Relaxed structures from a DFT study of these cases:
- a single Cu adatom on bare GaN(10-10)
- a 2-atom Cu cluster on bare GaN(10-10)
- a 3-atom Cu cluster on bare GaN(10-10)
- a 4-atom Cu cluster on bare GaN(10-10)
- a 5-atom Cu cluster on bare GaN(10-10)
- a 6-atom Cu cluster on bare GaN(10-10)

They can include metastable forms and reference structures, such as a clean host or a free molecule. Learned potentials proposed many of the starting structures, and made any amorphous part.

A clean slab (48 Ga and 48 N atoms), relaxed in r2SCAN+rVV10 with the first 48 atoms held:
96
Lattice="10.8451 0 0 -4.9375 9.0948 0 0 0 27.6" pbc="T T F"
N 8.517 0.959 2
N 0.464 2.475 2
N 3.256 3.991 2
N 6.048 5.507 2
N -2.005 7.022 2
N 0.787 8.538 2
Ga 1.319 0.9 2.248
Ga 4.111 2.416 2.248
Ga 6.903 3.932 2.248
Ga -1.15 5.448 2.248
Ga 1.642 6.963 2.248
Ga 4.434 8.479 2.248
Ga 6.825 0.746 2.797
Ga -1.228 2.262 2.797
Ga 1.564 3.777 2.797
Ga 4.356 5.293 2.797
Ga -3.697 6.809 2.797
Ga -0.904 8.325 2.797
N 3.105 0.939 2.881
N 5.897 2.455 2.881
N -2.155 3.97 2.881
N 0.637 5.486 2.881
N 3.429 7.002 2.881
N -4.624 8.518 2.881
N 7.118 0.207 4.729
N -0.935 1.723 4.729
N 1.857 3.239 4.729
N 4.649 4.754 4.729
N -3.404 6.27 4.729
N -0.612 7.786 4.729
Ga -0.011 0.02 4.779
Ga 2.781 1.536 4.779
Ga 5.573 3.052 4.779
Ga -2.48 4.567 4.779
Ga 0.313 6.083 4.779
Ga 3.105 7.599 4.779
N 1.699 0.199 5.649
Ga 8.215 1.514 5.622
N 4.491 1.715 5.649
Ga 0.162 3.03 5.622
N 7.284 3.231 5.649
Ga 2.955 4.546 5.622
N -0.769 4.747 5.649
Ga 5.747 6.062 5.622
N 2.023 6.263 5.649
Ga -2.306 7.578 5.622
N 4.815 7.778 5.649
Ga 0.486 9.093 5.622
Ga 1.397 0.757 7.509
N 8.518 0.958 7.482
Ga 4.189 2.273 7.509
N 0.465 2.474 7.482
Ga 6.981 3.789 7.509
N 3.257 3.99 7.482
Ga -1.072 5.304 7.509
N 6.049 5.505 7.482
Ga 1.72 6.82 7.509
N -2.004 7.021 7.482
Ga 4.512 8.336 7.509
N 0.788 8.537 7.482
Ga 6.807 0.779 8.351
N 3.091 0.965 8.402
Ga -1.246 2.295 8.351
N 5.883 2.481 8.402
Ga 1.546 3.81 8.351
N -2.17 3.997 8.402
Ga 4.339 5.326 8.351
N 0.622 5.513 8.402
Ga -3.714 6.842 8.351
N 3.414 7.029 8.402
Ga -0.922 8.358 8.351
N -4.639 8.544 8.402
N 7.131 0.183 10.251
Ga 2.797 1.506 10.335
N -0.922 1.699 10.251
Ga 5.59 3.022 10.335
N 1.87 3.215 10.251
Ga -2.463 4.538 10.335
N 4.662 4.73 10.251
Ga 0.329 6.053 10.335
N -3.391 6.246 10.251
Ga 3.121 7.569 10.335
N -0.599 7.762 10.251
Ga -4.932 9.085 10.335
Ga 5.344 0.145 10.883
Ga 8.136 1.661 10.883
Ga 0.083 3.177 10.883
Ga 2.875 4.692 10.883
Ga 5.667 6.208 10.883
Ga -2.386 7.724 10.883
N 1.697 0.204 11.132
N 4.489 1.72 11.132
N 7.281 3.236 11.132
N -0.772 4.751 11.132
N 2.02 6.267 11.132
N 4.812 7.783 11.132

A slab (1 Cu, 48 Ga and 48 N atoms, net moment 1 μB), relaxed in r2SCAN+rVV10 with the first 48 atoms held:
97
Lattice="10.8451 0 0 -4.9375 9.0948 0 0 0 27.6" pbc="T T F"
N 8.517 0.959 2
N 0.464 2.475 2
N 3.256 3.991 2
N 6.048 5.507 2
N -2.005 7.022 2
N 0.787 8.538 2
Ga 1.319 0.9 2.248
Ga 4.111 2.416 2.248
Ga 6.903 3.932 2.248
Ga -1.15 5.448 2.248
Ga 1.642 6.964 2.248
Ga 4.434 8.479 2.248
Ga 6.825 0.746 2.797
Ga -1.228 2.262 2.797
Ga 1.564 3.778 2.797
Ga 4.356 5.293 2.797
Ga -3.697 6.809 2.797
Ga -0.904 8.325 2.797
N 3.105 0.939 2.882
N 5.898 2.455 2.882
N -2.156 3.97 2.882
N 0.637 5.486 2.882
N 3.429 7.002 2.882
N -4.624 8.518 2.882
N 7.118 0.207 4.729
N -0.935 1.723 4.729
N 1.857 3.238 4.729
N 4.649 4.754 4.729
N -3.404 6.27 4.729
N -0.612 7.786 4.729
Ga -0.011 0.02 4.779
Ga 2.781 1.536 4.779
Ga 5.573 3.052 4.779
Ga -2.48 4.567 4.779
Ga 0.312 6.083 4.779
Ga 3.105 7.599 4.779
N 1.699 0.199 5.649
Ga 8.215 1.514 5.622
N 4.491 1.715 5.649
Ga 0.162 3.03 5.622
N 7.284 3.231 5.649
Ga 2.955 4.546 5.622
N -0.77 4.747 5.649
Ga 5.747 6.062 5.622
N 2.023 6.263 5.649
Ga -2.306 7.578 5.622
N 4.815 7.778 5.649
Ga 0.486 9.093 5.622
Ga 1.394 0.762 7.505
N 8.521 0.958 7.484
Ga 4.184 2.281 7.498
N 0.472 2.481 7.483
Ga 6.979 3.793 7.505
N 3.256 3.99 7.474
Ga -1.072 5.3 7.51
N 6.039 5.503 7.482
Ga 1.722 6.817 7.508
N -2.006 7.019 7.484
Ga 4.516 8.334 7.511
N 0.789 8.534 7.48
Ga 6.815 0.765 8.349
Ga -0.915 8.344 8.35
N 3.105 0.959 8.4
Ga -1.237 2.295 8.351
N 5.88 2.465 8.399
Ga 1.56 3.828 8.375
N 8.67 3.993 8.404
Ga 4.318 5.324 8.375
N 0.617 5.52 8.399
Ga 7.126 6.835 8.351
N 3.411 7.036 8.398
N -4.633 8.546 8.404
N 1.867 3.224 10.227
N 4.654 4.738 10.227
N 7.127 0.176 10.26
Ga 2.749 1.509 10.278
N 9.923 1.696 10.253
Ga 5.612 3.064 10.277
Ga -2.458 4.536 10.338
Ga 0.364 6.031 10.341
N -3.386 6.245 10.253
Ga 3.121 7.529 10.34
N -0.591 7.759 10.26
Ga 5.909 9.079 10.337
Ga 5.363 0.11 10.907
Ga 8.143 1.656 10.88
Ga 0.098 3.176 10.877
Ga 5.663 6.195 10.877
Ga -2.383 7.717 10.881
N 1.703 0.203 11.135
N 7.276 3.227 11.135
N -0.77 4.747 11.128
N 2.041 6.23 11.129
N 4.814 7.777 11.131
N 4.486 1.725 11.153
Ga 2.925 4.602 11.205
Cu 3.883 2.837 12.561

A slab (1 Cu, 48 Ga and 48 N atoms, net moment 1 μB), relaxed in r2SCAN+rVV10 with the first 48 atoms held:
97
Lattice="10.8451 0 0 -4.9375 9.0948 0 0 0 27.6" pbc="T T F"
N 8.517 0.959 2
N 0.464 2.475 2
N 3.256 3.991 2
N 6.048 5.507 2
N -2.005 7.022 2
N 0.787 8.538 2
Ga 1.319 0.9 2.248
Ga 4.111 2.416 2.248
Ga 6.903 3.932 2.248
Ga -1.15 5.448 2.248
Ga 1.642 6.964 2.248
Ga 4.434 8.479 2.248
Ga 6.825 0.746 2.797
Ga -1.228 2.262 2.797
Ga 1.564 3.778 2.797
Ga 4.356 5.293 2.797
Ga -3.697 6.809 2.797
Ga -0.904 8.325 2.797
N 3.105 0.939 2.882
N 5.898 2.455 2.882
N -2.156 3.97 2.882
N 0.637 5.486 2.882
N 3.429 7.002 2.882
N -4.624 8.518 2.882
N 7.118 0.207 4.729
N -0.935 1.723 4.729
N 1.857 3.238 4.729
N 4.649 4.754 4.729
N -3.404 6.27 4.729
N -0.612 7.786 4.729
Ga -0.011 0.02 4.779
Ga 2.781 1.536 4.779
Ga 5.573 3.052 4.779
Ga -2.48 4.567 4.779
Ga 0.312 6.083 4.779
Ga 3.105 7.599 4.779
N 1.699 0.199 5.649
Ga 8.215 1.514 5.622
N 4.491 1.715 5.649
Ga 0.162 3.03 5.622
N 7.284 3.231 5.649
Ga 2.955 4.546 5.622
N -0.77 4.747 5.649
Ga 5.747 6.062 5.622
N 2.023 6.263 5.649
Ga -2.306 7.578 5.622
N 4.815 7.778 5.649
Ga 0.486 9.093 5.622
Ga 1.395 0.762 7.505
N 8.517 0.958 7.473
Ga 4.189 2.269 7.511
N 0.455 2.471 7.482
Ga 6.983 3.786 7.508
N 3.256 3.987 7.483
Ga -1.069 5.301 7.511
N 6.05 5.504 7.48
Ga 1.717 6.824 7.505
N -2.001 7.021 7.483
Ga 4.508 8.344 7.498
N 0.795 8.544 7.481
Ga 1.542 3.803 8.35
Ga 4.346 5.312 8.348
Ga -3.707 6.829 8.349
Ga -0.914 8.357 8.35
Ga 6.82 0.795 8.375
N 3.087 0.961 8.405
Ga 9.578 2.292 8.376
N 5.879 2.488 8.4
N -2.174 4.004 8.401
N 0.628 5.514 8.404
N 3.428 7.022 8.4
N 6.204 8.53 8.401
N 7.129 0.191 10.225
N 9.917 1.705 10.227
Ga 0.03 0.032 10.28
Ga 2.805 1.503 10.339
Ga 5.625 2.998 10.342
N 1.875 3.211 10.25
Ga 8.383 4.496 10.342
N 4.67 4.727 10.258
Ga 0.327 6.046 10.339
N 7.451 6.238 10.258
Ga 3.073 7.571 10.278
N -0.599 7.756 10.25
Ga 5.358 0.141 10.874
Ga 0.079 3.163 10.874
Ga 2.878 4.683 10.879
Ga 5.687 6.172 10.903
Ga -2.379 7.716 10.879
N 1.695 0.194 11.136
N 4.493 1.712 11.132
N 7.303 3.196 11.13
N -0.768 4.744 11.132
N 2.03 6.264 11.137
Ga 8.186 1.568 11.206
N 4.811 7.785 11.151
Cu 4.199 8.891 12.566

A clean slab (48 Ga and 48 N atoms), relaxed in PBEsol with the first 48 atoms held:
96
Lattice="10.8451 0 0 -4.9375 9.0948 0 0 0 27.6" pbc="T T F"
N 8.517 0.959 2
N 0.464 2.475 2
N 3.256 3.991 2
N 6.048 5.507 2
N -2.005 7.022 2
N 0.787 8.538 2
Ga 1.319 0.9 2.248
Ga 4.111 2.416 2.248
Ga 6.903 3.932 2.248
Ga -1.15 5.448 2.248
Ga 1.642 6.963 2.248
Ga 4.434 8.479 2.248
Ga 6.825 0.746 2.797
Ga -1.228 2.262 2.797
Ga 1.564 3.777 2.797
Ga 4.356 5.293 2.797
Ga -3.697 6.809 2.797
Ga -0.904 8.325 2.797
N 3.105 0.939 2.881
N 5.897 2.455 2.881
N -2.155 3.97 2.881
N 0.637 5.486 2.881
N 3.429 7.002 2.881
N -4.624 8.518 2.881
N 7.118 0.207 4.729
N -0.935 1.723 4.729
N 1.857 3.239 4.729
N 4.649 4.754 4.729
N -3.404 6.27 4.729
N -0.612 7.786 4.729
Ga -0.011 0.02 4.779
Ga 2.781 1.536 4.779
Ga 5.573 3.052 4.779
Ga -2.48 4.567 4.779
Ga 0.313 6.083 4.779
Ga 3.105 7.599 4.779
N 1.699 0.199 5.649
Ga 8.215 1.514 5.622
N 4.491 1.715 5.649
Ga 0.162 3.03 5.622
N 7.284 3.231 5.649
Ga 2.955 4.546 5.622
N -0.769 4.747 5.649
Ga 5.747 6.062 5.622
N 2.023 6.263 5.649
Ga -2.306 7.578 5.622
N 4.815 7.778 5.649
Ga 0.486 9.093 5.622
Ga 1.397 0.756 7.513
N 8.518 0.958 7.485
Ga 4.189 2.272 7.513
N 0.465 2.473 7.485
Ga 6.981 3.788 7.513
N 3.257 3.989 7.485
Ga -1.072 5.303 7.513
N 6.049 5.505 7.485
Ga 1.72 6.819 7.513
N -2.004 7.021 7.485
Ga 4.513 8.335 7.513
N 0.788 8.537 7.485
Ga 6.808 0.778 8.36
N 3.091 0.966 8.412
Ga -1.245 2.294 8.36
N 5.883 2.482 8.412
Ga 1.547 3.809 8.36
N -2.17 3.998 8.412
Ga 4.339 5.325 8.36
N 0.622 5.513 8.412
Ga -3.714 6.841 8.36
N 3.414 7.029 8.412
Ga -0.922 8.357 8.36
N -4.639 8.545 8.412
N 7.132 0.181 10.261
Ga 2.799 1.504 10.346
N -0.921 1.696 10.261
Ga 5.591 3.02 10.346
N 1.871 3.212 10.261
Ga -2.462 4.535 10.346
N 4.663 4.728 10.261
Ga 0.33 6.051 10.346
N -3.39 6.244 10.261
Ga 3.122 7.567 10.346
N -0.598 7.76 10.261
Ga -4.931 9.083 10.346
Ga 5.342 0.149 10.888
Ga 8.134 1.664 10.888
Ga 0.081 3.18 10.888
Ga 2.873 4.696 10.888
Ga 5.665 6.212 10.888
Ga -2.388 7.728 10.888
N 1.695 0.207 11.155
N 4.487 1.723 11.155
N 7.279 3.239 11.155
N -0.773 4.754 11.155
N 2.019 6.27 11.155
N 4.811 7.786 11.155

A slab (1 Cu, 48 Ga and 48 N atoms, net moment 1 μB), relaxed in PBEsol with the first 48 atoms held:
97
Lattice="10.8451 0 0 -4.9375 9.0948 0 0 0 27.6" pbc="T T F"
N 8.517 0.959 2
N 0.464 2.475 2
N 3.256 3.991 2
N 6.048 5.507 2
N -2.005 7.022 2
N 0.787 8.538 2
Ga 1.319 0.9 2.248
Ga 4.111 2.416 2.248
Ga 6.903 3.932 2.248
Ga -1.15 5.448 2.248
Ga 1.642 6.964 2.248
Ga 4.434 8.479 2.248
Ga 6.825 0.746 2.797
Ga -1.228 2.262 2.797
Ga 1.564 3.778 2.797
Ga 4.356 5.293 2.797
Ga -3.697 6.809 2.797
Ga -0.904 8.325 2.797
N 3.105 0.939 2.882
N 5.898 2.455 2.882
N -2.156 3.97 2.882
N 0.637 5.486 2.882
N 3.429 7.002 2.882
N -4.624 8.518 2.882
N 7.118 0.207 4.729
N -0.935 1.723 4.729
N 1.857 3.238 4.729
N 4.649 4.754 4.729
N -3.404 6.27 4.729
N -0.612 7.786 4.729
Ga -0.011 0.02 4.779
Ga 2.781 1.536 4.779
Ga 5.573 3.052 4.779
Ga -2.48 4.567 4.779
Ga 0.312 6.083 4.779
Ga 3.105 7.599 4.779
N 1.699 0.199 5.649
Ga 8.215 1.514 5.622
N 4.491 1.715 5.649
Ga 0.162 3.03 5.622
N 7.284 3.231 5.649
Ga 2.955 4.546 5.622
N -0.77 4.747 5.649
Ga 5.747 6.062 5.622
N 2.023 6.263 5.649
Ga -2.306 7.578 5.622
N 4.815 7.778 5.649
Ga 0.486 9.093 5.622
Ga 1.395 0.761 7.51
N 8.517 0.959 7.477
Ga 4.189 2.268 7.515
N 0.455 2.471 7.485
Ga 6.982 3.786 7.512
N 3.255 3.987 7.487
Ga -1.069 5.301 7.515
N 6.049 5.504 7.483
Ga 1.718 6.824 7.51
N -2.001 7.021 7.486
Ga 4.508 8.344 7.502
N 0.795 8.544 7.485
Ga 6.82 0.794 8.382
N 3.087 0.962 8.414
Ga 9.579 2.292 8.382
N 5.879 2.489 8.41
Ga 1.543 3.803 8.358
N -2.175 4.005 8.41
Ga 4.346 5.313 8.358
N 0.627 5.514 8.414
Ga -3.707 6.828 8.357
N 3.428 7.024 8.412
Ga -0.914 8.357 8.358
N 6.203 8.531 8.411
N 7.13 0.193 10.237
N 9.915 1.705 10.237
Ga 0.031 0.032 10.293
Ga 2.805 1.503 10.349
N 1.875 3.209 10.261
N 4.671 4.725 10.269
Ga 0.327 6.045 10.349
N 7.454 6.236 10.269
Ga 3.072 7.571 10.294
N -0.598 7.754 10.261
Ga 5.624 2.996 10.352
Ga 8.384 4.495 10.352
Ga 5.355 0.145 10.88
Ga 0.077 3.167 10.881
Ga 2.875 4.687 10.884
Ga 5.687 6.172 10.914
Ga -2.381 7.721 10.884
N 7.3 3.2 11.149
N 1.694 0.199 11.161
Ga 8.185 1.57 11.217
N 4.491 1.717 11.155
N -0.77 4.748 11.156
N 2.026 6.267 11.161
N 4.81 7.787 11.175
Cu 4.208 8.901 12.569

A clean slab (48 Ga and 48 N atoms), relaxed in rev-vdW-DF2 with the first 48 atoms held:
96
Lattice="10.8451 0 0 -4.9375 9.0948 0 0 0 27.6" pbc="T T F"
N 8.517 0.959 2
N 0.464 2.475 2
N 3.256 3.991 2
N 6.048 5.507 2
N -2.005 7.022 2
N 0.787 8.538 2
Ga 1.319 0.9 2.248
Ga 4.111 2.416 2.248
Ga 6.903 3.932 2.248
Ga -1.15 5.448 2.248
Ga 1.642 6.963 2.248
Ga 4.434 8.479 2.248
Ga 6.825 0.746 2.797
Ga -1.228 2.262 2.797
Ga 1.564 3.777 2.797
Ga 4.356 5.293 2.797
Ga -3.697 6.809 2.797
Ga -0.904 8.325 2.797
N 3.105 0.939 2.881
N 5.897 2.455 2.881
N -2.155 3.97 2.881
N 0.637 5.486 2.881
N 3.429 7.002 2.881
N -4.624 8.518 2.881
N 7.118 0.207 4.729
N -0.935 1.723 4.729
N 1.857 3.239 4.729
N 4.649 4.754 4.729
N -3.404 6.27 4.729
N -0.612 7.786 4.729
Ga -0.011 0.02 4.779
Ga 2.781 1.536 4.779
Ga 5.573 3.052 4.779
Ga -2.48 4.567 4.779
Ga 0.313 6.083 4.779
Ga 3.105 7.599 4.779
N 1.699 0.199 5.649
Ga 8.215 1.514 5.622
N 4.491 1.715 5.649
Ga 0.162 3.03 5.622
N 7.284 3.231 5.649
Ga 2.955 4.546 5.622
N -0.769 4.747 5.649
Ga 5.747 6.062 5.622
N 2.023 6.263 5.649
Ga -2.306 7.578 5.622
N 4.815 7.778 5.649
Ga 0.486 9.093 5.622
Ga 1.399 0.753 7.532
N 8.518 0.958 7.5
Ga 4.191 2.269 7.532
N 0.465 2.474 7.5
Ga 6.983 3.784 7.532
N 3.257 3.99 7.5
Ga -1.07 5.3 7.532
N 6.049 5.505 7.5
Ga 1.722 6.816 7.532
N -2.004 7.021 7.5
Ga 4.514 8.332 7.532
N 0.788 8.537 7.5
Ga 6.81 0.773 8.394
N 3.091 0.966 8.45
Ga -1.243 2.289 8.394
N 5.883 2.482 8.45
Ga 1.549 3.805 8.394
N -2.17 3.998 8.45
Ga 4.341 5.321 8.394
N 0.622 5.513 8.45
Ga -3.712 6.837 8.394
N 3.414 7.029 8.45
Ga -0.92 8.352 8.394
N -4.639 8.545 8.45
N 7.132 0.18 10.307
N -0.921 1.696 10.307
N 1.871 3.212 10.307
N 4.663 4.728 10.307
N -3.39 6.244 10.307
N -0.598 7.76 10.307
Ga 2.801 1.5 10.399
Ga 5.593 3.016 10.399
Ga -2.46 4.532 10.399
Ga 0.332 6.048 10.399
Ga 3.124 7.563 10.399
Ga -4.929 9.079 10.399
Ga 5.347 0.138 10.977
Ga 8.139 1.654 10.977
Ga 0.087 3.17 10.977
Ga 2.879 4.686 10.977
Ga 5.671 6.202 10.977
Ga -2.382 7.717 10.977
N 1.695 0.207 11.23
N 4.487 1.723 11.23
N 7.279 3.239 11.23
N -0.774 4.755 11.23
N 2.018 6.271 11.23
N 4.81 7.786 11.23

A slab (1 Cu, 48 Ga and 48 N atoms, net moment 1 μB), relaxed in rev-vdW-DF2 with the first 48 atoms held:
97
Lattice="10.8451 0 0 -4.9375 9.0948 0 0 0 27.6" pbc="T T F"
N 8.517 0.959 2
N 0.464 2.475 2
N 3.256 3.991 2
N 6.048 5.507 2
N -2.005 7.022 2
N 0.787 8.538 2
Ga 1.319 0.9 2.248
Ga 4.111 2.416 2.248
Ga 6.903 3.932 2.248
Ga -1.15 5.448 2.248
Ga 1.642 6.964 2.248
Ga 4.434 8.479 2.248
Ga 6.825 0.746 2.797
Ga -1.228 2.262 2.797
Ga 1.564 3.778 2.797
Ga 4.356 5.293 2.797
Ga -3.697 6.809 2.797
Ga -0.904 8.325 2.797
N 3.105 0.939 2.882
N 5.898 2.455 2.882
N -2.156 3.97 2.882
N 0.637 5.486 2.882
N 3.429 7.002 2.882
N -4.624 8.518 2.882
N 7.118 0.207 4.729
N -0.935 1.723 4.729
N 1.857 3.238 4.729
N 4.649 4.754 4.729
N -3.404 6.27 4.729
N -0.612 7.786 4.729
Ga -0.011 0.02 4.779
Ga 2.781 1.536 4.779
Ga 5.573 3.052 4.779
Ga -2.48 4.567 4.779
Ga 0.312 6.083 4.779
Ga 3.105 7.599 4.779
N 1.699 0.199 5.649
Ga 8.215 1.514 5.622
N 4.491 1.715 5.649
Ga 0.162 3.03 5.622
N 7.284 3.231 5.649
Ga 2.955 4.546 5.622
N -0.77 4.747 5.649
Ga 5.747 6.062 5.622
N 2.023 6.263 5.649
Ga -2.306 7.578 5.622
N 4.815 7.778 5.649
Ga 0.486 9.093 5.622
Ga 1.397 0.758 7.528
N 8.517 0.96 7.492
Ga 4.191 2.265 7.533
N 0.454 2.472 7.5
Ga 6.984 3.782 7.53
N 3.255 3.987 7.501
Ga -1.067 5.298 7.533
N 6.049 5.504 7.498
Ga 1.719 6.821 7.528
N -2.002 7.021 7.501
Ga 4.51 8.341 7.52
N 0.795 8.545 7.5
Ga 6.823 0.789 8.418
Ga 9.582 2.287 8.418
N 5.879 2.489 8.448
Ga 1.545 3.799 8.392
N -2.174 4.004 8.449
Ga 4.348 5.309 8.391
Ga -3.705 6.824 8.391
N 3.427 7.024 8.447
Ga -0.912 8.352 8.392
N 6.203 8.531 8.447
N 3.087 0.962 8.452
N 0.627 5.514 8.452
Ga 0.031 0.026 10.341
N 7.133 0.194 10.286
N 9.912 1.702 10.286
N 1.875 3.211 10.307
N 4.67 4.726 10.315
N 7.454 6.237 10.315
Ga 3.077 7.568 10.342
N -0.598 7.755 10.306
Ga 2.807 1.5 10.403
Ga 5.624 2.994 10.405
Ga 8.386 4.493 10.405
Ga 0.329 6.042 10.403
Ga 5.36 0.136 10.966
Ga 0.081 3.156 10.968
Ga 2.879 4.679 10.974
Ga 5.693 6.16 11.003
Ga -2.377 7.713 10.974
N 1.69 0.201 11.235
N 4.49 1.717 11.231
N 7.297 3.205 11.226
N -0.77 4.749 11.231
N 2.027 6.272 11.235
N 4.81 7.789 11.248
Ga 8.188 1.565 11.3
Cu 4.22 8.889 12.699

A slab (2 Cu, 48 Ga and 48 N atoms), relaxed in r2SCAN+rVV10 with the first 48 atoms held:
98
Lattice="10.8451 0 0 -4.9375 9.0948 0 0 0 27.6" pbc="T T F"
N 8.517 0.959 2
N 0.464 2.475 2
N 3.256 3.991 2
N 6.048 5.507 2
N -2.005 7.022 2
N 0.787 8.538 2
Ga 1.319 0.9 2.248
Ga 4.111 2.416 2.248
Ga 6.903 3.932 2.248
Ga -1.15 5.448 2.248
Ga 1.642 6.964 2.248
Ga 4.434 8.479 2.248
Ga 6.825 0.746 2.797
Ga -1.228 2.262 2.797
Ga 1.564 3.778 2.797
Ga 4.356 5.293 2.797
Ga -3.697 6.809 2.797
Ga -0.904 8.325 2.797
N 3.105 0.939 2.882
N 5.898 2.455 2.882
N -2.156 3.97 2.882
N 0.637 5.486 2.882
N 3.429 7.002 2.882
N -4.624 8.518 2.882
N 7.118 0.207 4.729
N -0.935 1.723 4.729
N 1.857 3.238 4.729
N 4.649 4.754 4.729
N -3.404 6.27 4.729
N -0.612 7.786 4.729
Ga -0.011 0.02 4.779
Ga 2.781 1.536 4.779
Ga 5.573 3.052 4.779
Ga -2.48 4.567 4.779
Ga 0.312 6.083 4.779
Ga 3.105 7.599 4.779
N 1.699 0.199 5.649
Ga 8.215 1.514 5.622
N 4.491 1.715 5.649
Ga 0.162 3.03 5.622
N 7.284 3.231 5.649
Ga 2.955 4.546 5.622
N -0.77 4.747 5.649
Ga 5.747 6.062 5.622
N 2.023 6.263 5.649
Ga -2.306 7.578 5.622
N 4.815 7.778 5.649
Ga 0.486 9.093 5.622
Ga 1.399 0.754 7.51
N 8.517 0.957 7.481
Ga 4.186 2.277 7.507
N 0.468 2.474 7.483
Ga 6.976 3.796 7.499
N 3.264 3.997 7.484
Ga -1.074 5.309 7.506
N 6.049 5.506 7.473
Ga 1.721 6.817 7.511
N -2.013 7.019 7.482
Ga 4.513 8.333 7.507
N 0.785 8.534 7.484
Ga 6.811 0.768 8.348
Ga -1.239 2.284 8.347
N 3.095 0.966 8.406
N 5.894 2.478 8.404
Ga 1.555 3.811 8.35
N 8.672 3.985 8.401
Ga 4.355 5.34 8.377
N 0.619 5.51 8.406
Ga 7.112 6.838 8.374
N 3.411 7.034 8.401
Ga -0.927 8.35 8.353
N -4.642 8.55 8.399
N 4.67 4.746 10.234
N 7.439 6.249 10.226
N 7.131 0.18 10.255
Ga 2.794 1.498 10.34
N -0.921 1.696 10.253
Ga 5.55 3.025 10.291
N 1.872 3.21 10.253
Ga -2.444 4.573 10.286
Ga 0.336 6.053 10.341
Ga 3.149 7.553 10.336
N -0.6 7.757 10.257
Ga 5.91 9.051 10.334
Ga 5.341 0.138 10.88
Ga 8.16 1.617 10.899
Ga 0.09 3.174 10.879
Ga 2.894 4.69 10.874
Ga -2.397 7.704 10.884
N 1.696 0.195 11.134
N 4.494 1.719 11.139
N -0.775 4.745 11.138
N 2.027 6.26 11.134
N 4.815 7.777 11.144
N 7.288 3.223 11.153
Ga 5.712 6.133 11.184
Cu 6.73 4.319 12.594
Cu 5.823 6.162 13.546

A slab (2 Cu, 48 Ga and 48 N atoms), relaxed in PBEsol with the first 48 atoms held:
98
Lattice="10.8451 0 0 -4.9375 9.0948 0 0 0 27.6" pbc="T T F"
N 8.517 0.959 2
N 0.464 2.475 2
N 3.256 3.991 2
N 6.048 5.507 2
N -2.005 7.022 2
N 0.787 8.538 2
Ga 1.319 0.9 2.248
Ga 4.111 2.416 2.248
Ga 6.903 3.932 2.248
Ga -1.15 5.448 2.248
Ga 1.642 6.964 2.248
Ga 4.434 8.479 2.248
Ga 6.825 0.746 2.797
Ga -1.228 2.262 2.797
Ga 1.564 3.778 2.797
Ga 4.356 5.293 2.797
Ga -3.697 6.809 2.797
Ga -0.904 8.325 2.797
N 3.105 0.939 2.882
N 5.898 2.455 2.882
N -2.156 3.97 2.882
N 0.637 5.486 2.882
N 3.429 7.002 2.882
N -4.624 8.518 2.882
N 7.118 0.207 4.729
N -0.935 1.723 4.729
N 1.857 3.238 4.729
N 4.649 4.754 4.729
N -3.404 6.27 4.729
N -0.612 7.786 4.729
Ga -0.011 0.02 4.779
Ga 2.781 1.536 4.779
Ga 5.573 3.052 4.779
Ga -2.48 4.567 4.779
Ga 0.312 6.083 4.779
Ga 3.105 7.599 4.779
N 1.699 0.199 5.649
Ga 8.215 1.514 5.622
N 4.491 1.715 5.649
Ga 0.162 3.03 5.622
N 7.284 3.231 5.649
Ga 2.955 4.546 5.622
N -0.77 4.747 5.649
Ga 5.747 6.062 5.622
N 2.023 6.263 5.649
Ga -2.306 7.578 5.622
N 4.815 7.778 5.649
Ga 0.486 9.093 5.622
Ga 1.399 0.754 7.514
N 8.518 0.957 7.483
Ga 4.186 2.277 7.511
N 0.468 2.474 7.485
Ga 6.976 3.796 7.503
N 3.265 3.997 7.487
Ga -1.074 5.309 7.511
N 6.048 5.506 7.476
Ga 1.722 6.816 7.514
N -2.014 7.019 7.485
Ga 4.513 8.333 7.511
N 0.785 8.534 7.486
Ga 6.811 0.769 8.355
N 3.095 0.967 8.415
Ga -1.24 2.285 8.354
N 5.894 2.48 8.414
Ga 1.555 3.81 8.358
N 8.671 3.986 8.411
Ga 4.355 5.339 8.385
N 0.619 5.51 8.414
Ga 7.111 6.837 8.381
N 3.412 7.034 8.409
Ga -0.928 8.35 8.359
N -4.642 8.55 8.408
N 4.671 4.748 10.248
N 7.436 6.248 10.238
N 7.131 0.177 10.261
Ga 2.794 1.496 10.35
N -0.918 1.694 10.261
Ga 5.548 3.024 10.304
N 1.873 3.209 10.261
Ga -2.443 4.574 10.299
Ga 0.337 6.052 10.349
Ga 3.15 7.551 10.345
N -0.599 7.756 10.263
Ga 5.912 9.05 10.344
Ga 5.338 0.142 10.882
Ga 8.161 1.614 10.907
Ga 0.087 3.179 10.88
Ga 2.89 4.694 10.879
Ga -2.398 7.709 10.884
N 1.695 0.198 11.156
N 4.491 1.722 11.161
N 7.289 3.22 11.172
N -0.776 4.75 11.159
Ga 5.709 6.138 11.197
N 2.024 6.265 11.155
N 4.812 7.784 11.167
Cu 6.736 4.306 12.596
Cu 5.826 6.132 13.566
